Relaxed point defects in Rb2PbTe2 (Ibam)

Each is one defect in a periodic cell, named by the atoms that it adds and removes. Nearby atoms may have rearranged, and its site needn't be the most stable one. Unless it was free, the lattice is the bulk crystal's, which may come from another functional.

Sb in place of one Te atom (Pb10Rb20SbTe19, charge +1), relaxed in r2SCAN:
50
Lattice="4.1253 -7.4524 11.5036 4.1253 7.4524 11.5036 -12.3758 -7.4524 3.8345" pbc="T T T"
Pb -0.054 -0.417 1.965
Rb -2.74 -2.335 3.831
Rb -6.871 -5.313 3.929
Pb 0.002 0.202 5.567
Te -1.638 -1.607 7.449
Te 1.874 1.575 7.508
Rb -1.449 -5.335 7.603
Te -5.728 -5.689 7.726
Rb -9.373 -5.388 7.728
Rb 2.634 -2.167 7.739
Rb -5.391 -2.033 7.739
Te -10.459 -9.116 8.011
Pb -0.105 0.141 9.536
Pb -4.108 -7.552 9.62
Rb 1.166 -5.419 11.231
Te 1.532 -1.68 11.386
Rb -6.762 -5.314 11.524
Rb 2.744 2.044 11.526
Te -6.046 -9.158 11.556
Te -2.449 -5.789 11.569
Rb -2.707 -2.142 11.568
Te -2.066 1.638 11.604
Te 2.031 5.623 11.554
Te -6.335 -1.687 11.72
Pb -0.098 0.034 13.428
Pb -4.164 -7.583 13.486
Te 3.941 -4.797 13.524
Rb -7.096 -9.487 15.301
Te 1.926 1.602 15.322
Te -2.193 -9.155 15.429
Te -5.954 -5.844 15.407
Rb -1.818 -5.263 15.38
Rb -5.489 -2.261 15.392
Rb 2.876 -1.949 15.406
Te -1.899 -1.665 15.367
Sb -6.639 -13.459 15.552
Pb -4.15 -7.593 17.341
Pb 0.031 -0.045 17.25
Te -2.385 -5.744 19.14
Te 1.822 -1.795 19.121
Rb 5.463 -2.208 19.248
Te 6.387 1.64 19.159
Rb -6.753 -5.335 19.267
Rb -2.69 -2.095 19.266
Te -5.85 -9.208 19.389
Rb 1.211 -5.361 19.473
Pb -4.062 -7.497 21.206
Rb -1.613 -5.324 23.069
Rb 2.573 -2.215 23.085
Pb -4.319 -7.628 24.989

Sb in place of one Te atom (Pb10Rb20SbTe19, charge +3), relaxed in r2SCAN:
50
Lattice="4.1253 -7.4524 11.5036 4.1253 7.4524 11.5036 -12.3758 -7.4524 3.8345" pbc="T T T"
Pb -0.048 -0.346 2.037
Rb -6.673 -5.23 3.846
Rb -2.687 -2.307 3.806
Pb -0.008 0.225 5.617
Te -1.571 -1.666 7.381
Rb -5.297 -2.054 7.536
Rb -1.542 -5.37 7.64
Te 1.86 1.517 7.595
Te -5.747 -5.665 7.737
Rb 2.642 -2.21 7.703
Te -10.47 -9.05 7.934
Rb -9.347 -5.35 7.881
Pb -4.163 -7.538 9.626
Pb -0.084 0.019 9.561
Rb 1.018 -5.391 11.311
Te 2.19 5.696 11.293
Te 1.602 -1.743 11.437
Te -6.064 -9.176 11.545
Te -1.965 1.65 11.534
Rb 2.777 2.01 11.49
Te -2.563 -5.716 11.574
Rb -6.769 -5.347 11.602
Rb -2.803 -2.081 11.682
Te -6.532 -1.66 12.039
Te 4.084 -4.692 13.32
Pb -0.059 0.013 13.409
Pb -4.149 -7.591 13.475
Rb -7.085 -9.369 15.208
Te 1.891 1.641 15.281
Te -2.098 -9.068 15.367
Rb -1.838 -5.233 15.406
Rb 2.76 -1.96 15.367
Te -1.875 -1.622 15.38
Sb -6.613 -13.563 15.501
Te -5.874 -5.855 15.466
Rb -5.434 -2.321 15.605
Pb -4.144 -7.665 17.337
Pb 0.017 -0.004 17.259
Te 1.734 -1.81 19.125
Rb -6.786 -5.337 19.225
Rb 5.351 -2.293 19.175
Te -2.502 -5.823 19.263
Rb -2.652 -2.114 19.268
Te 6.392 1.498 19.269
Te -5.957 -9.2 19.396
Rb 1.197 -5.392 19.446
Pb -4.122 -7.623 21.213
Rb -1.518 -5.322 22.98
Rb 2.594 -2.178 22.993
Pb -4.307 -7.484 25.042

Sb in place of one Te atom (Pb10Rb20SbTe19, charge +2, atomic moments summing to 0.5 μB), relaxed in r2SCAN:
50
Lattice="4.1253 -7.4524 11.5036 4.1253 7.4524 11.5036 -12.3758 -7.4524 3.8345" pbc="T T T"
Pb -0.091 -0.4 2.011
Rb -6.791 -5.281 3.902
Rb -2.73 -2.328 3.884
Pb -0.038 0.207 5.618
Te -1.618 -1.642 7.472
Te 1.868 1.533 7.53
Rb -1.482 -5.369 7.629
Te -5.735 -5.693 7.726
Rb 2.623 -2.19 7.725
Rb -5.379 -2.053 7.674
Rb -9.361 -5.395 7.814
Te -10.516 -9.094 7.973
Pb -4.139 -7.566 9.619
Pb -0.095 0.101 9.569
Rb 1.089 -5.41 11.26
Te 2.165 5.639 11.349
Te 1.553 -1.712 11.42
Rb 2.762 2.006 11.518
Te -6.073 -9.173 11.56
Te -2.51 -5.762 11.558
Rb -6.77 -5.352 11.555
Rb -2.753 -2.117 11.598
Te -2.027 1.648 11.599
Te -6.462 -1.684 11.856
Te 4.004 -4.75 13.445
Pb -0.087 0.021 13.44
Pb -4.162 -7.603 13.474
Rb -7.091 -9.442 15.273
Te 1.918 1.629 15.319
Te -2.161 -9.128 15.426
Te -5.932 -5.864 15.411
Rb -1.84 -5.247 15.388
Rb 2.847 -1.932 15.387
Te -1.925 -1.642 15.371
Rb -5.505 -2.311 15.466
Sb -6.588 -13.519 15.613
Pb -4.139 -7.603 17.338
Pb 0.025 -0.038 17.251
Te 1.806 -1.794 19.123
Te -2.435 -5.764 19.227
Rb 5.438 -2.261 19.176
Te 6.379 1.572 19.203
Rb -6.762 -5.342 19.25
Rb -2.707 -2.095 19.255
Te -5.871 -9.225 19.359
Rb 1.207 -5.361 19.486
Pb -4.1 -7.55 21.197
Rb -1.566 -5.323 23.014
Rb 2.619 -2.191 23.042
Pb -4.279 -7.511 25.014

Sb in place of one Te atom (Pb24Rb48SbTe47, charge -1), relaxed in r2SCAN:
120
Lattice="12.3758 -7.4524 -11.5036 -12.3758 -7.4524 -11.5036 8.2505 14.9049 -7.6691" pbc="T T T"
Pb 8.196 -0.122 -28.799
Rb 5.533 -2.063 -26.913
Rb 10.923 2.075 -26.911
Te 6.475 1.749 -26.768
Pb 4.128 -7.443 -24.914
Pb 8.291 -0.034 -24.942
Rb 1.393 -9.644 -23.013
Te 2.275 -5.745 -23.013
Rb 6.877 -5.353 -23.008
Rb 2.782 -2.105 -23.019
Te 6.433 -1.72 -22.977
Te 1.868 1.682 -23.003
Te 10.097 1.697 -22.997
Rb 5.56 2.105 -23.035
Rb 13.764 2.119 -23.041
Pb 4.12 -7.443 -21.096
Pb 0.014 -0.009 -21.1
Pb 8.265 0.003 -21.095
Rb -1.384 -9.553 -19.179
Te 2.312 -9.14 -19.173
Te -2.288 -5.737 -19.158
Te 5.979 -5.746 -19.188
Rb 1.391 -5.335 -19.182
Rb -2.748 -2.099 -19.163
Rb 5.538 -2.109 -19.184
Te 1.847 -1.695 -19.175
Te 10.098 -1.69 -19.163
Te -1.815 1.68 -19.177
Te 6.427 1.707 -19.159
Te 14.651 1.675 -19.168
Rb 2.759 2.086 -19.181
Rb 10.98 2.104 -19.184
Rb -1.33 5.333 -19.17
Rb 6.851 5.348 -19.178
Rb 15.002 5.315 -19.182
Te 18.57 5.704 -19.166
Te 2.348 5.756 -19.169
Te 10.554 5.766 -19.177
Rb 9.676 -5.346 -19.147
Pb 4.135 -7.419 -17.262
Pb -0.002 -0.014 -17.254
Pb 8.266 0 -17.255
Pb 4.14 7.499 -17.267
Pb 12.392 7.467 -17.257
Pb -4.127 -7.442 -17.243
Rb -6.812 -9.585 -15.352
Rb 1.393 -9.559 -15.356
Te 5.952 -9.131 -15.357
Te 10.602 -5.702 -15.416
Te 5.957 5.764 -15.35
Te 10.541 9.143 -15.371
Te 2.271 9.165 -15.36
Rb 15.196 9.542 -15.353
Te -2.305 -9.135 -15.316
Te -6.003 -5.766 -15.335
Te 2.271 -5.741 -15.343
Rb -1.386 -5.329 -15.332
Rb 6.949 -5.349 -15.334
Rb -5.524 -2.123 -15.326
Rb 2.761 -2.112 -15.34
Rb 11.031 -2.101 -15.328
Te -1.873 -1.693 -15.342
Te 6.424 -1.704 -15.339
Te 14.714 -1.696 -15.343
Te -6.408 1.711 -15.319
Te 1.841 1.678 -15.348
Te 10.11 1.704 -15.344
Rb -2.715 2.149 -15.333
Rb 5.527 2.107 -15.349
Rb 13.781 2.119 -15.34
Rb 1.462 5.33 -15.331
Rb 9.643 5.347 -15.346
Te -2.148 5.763 -15.255
Te 14.202 5.77 -15.3
Rb 6.871 9.581 -15.341
Pb -4.125 -7.408 -13.411
Pb 4.123 -7.424 -13.438
Pb -0.005 -0.018 -13.426
Pb 8.252 0.016 -13.431
Pb 4.127 7.469 -13.438
Pb 12.374 7.472 -13.418
Sb -10.837 -5.887 -11.509
Te -2.253 -5.73 -11.509
Te 5.958 -5.733 -11.521
Rb -7.075 -5.428 -11.503
Rb 9.728 -5.351 -11.505
Rb 1.408 -5.333 -11.512
Rb -2.783 -2.112 -11.502
Rb 5.53 -2.106 -11.509
Te -6.473 -1.764 -11.497
Te 1.855 -1.702 -11.536
Te 10.062 -1.675 -11.507
Te -1.821 1.677 -11.503
Te 6.413 1.715 -11.517
Rb 2.738 2.086 -11.503
Rb 10.986 2.114 -11.507
Rb -1.356 5.338 -11.51
Rb 6.86 5.354 -11.51
Te 2.346 5.747 -11.488
Te 10.535 5.762 -11.507
Te 5.95 9.175 -11.538
Rb 9.654 9.589 -11.52
Pb 0.007 -0.026 -9.588
Pb 8.253 0.027 -9.588
Pb 4.145 7.472 -9.589
Rb -5.509 -2.102 -7.674
Rb 2.763 -2.109 -7.665
Te -1.854 -1.706 -7.702
Te 6.464 -1.715 -7.675
Te 1.825 1.701 -7.693
Rb 1.407 5.331 -7.66
Te 5.967 5.76 -7.678
Rb 6.861 9.582 -7.672
Rb 5.496 2.101 -7.646
Pb 4.151 7.472 -5.751
Pb 0.025 -0.037 -5.743
Te 1.954 -1.711 -3.923
Rb -2.717 -2.061 -3.764
Rb 2.655 2.06 -3.773
Pb -0.063 -0.127 -1.878
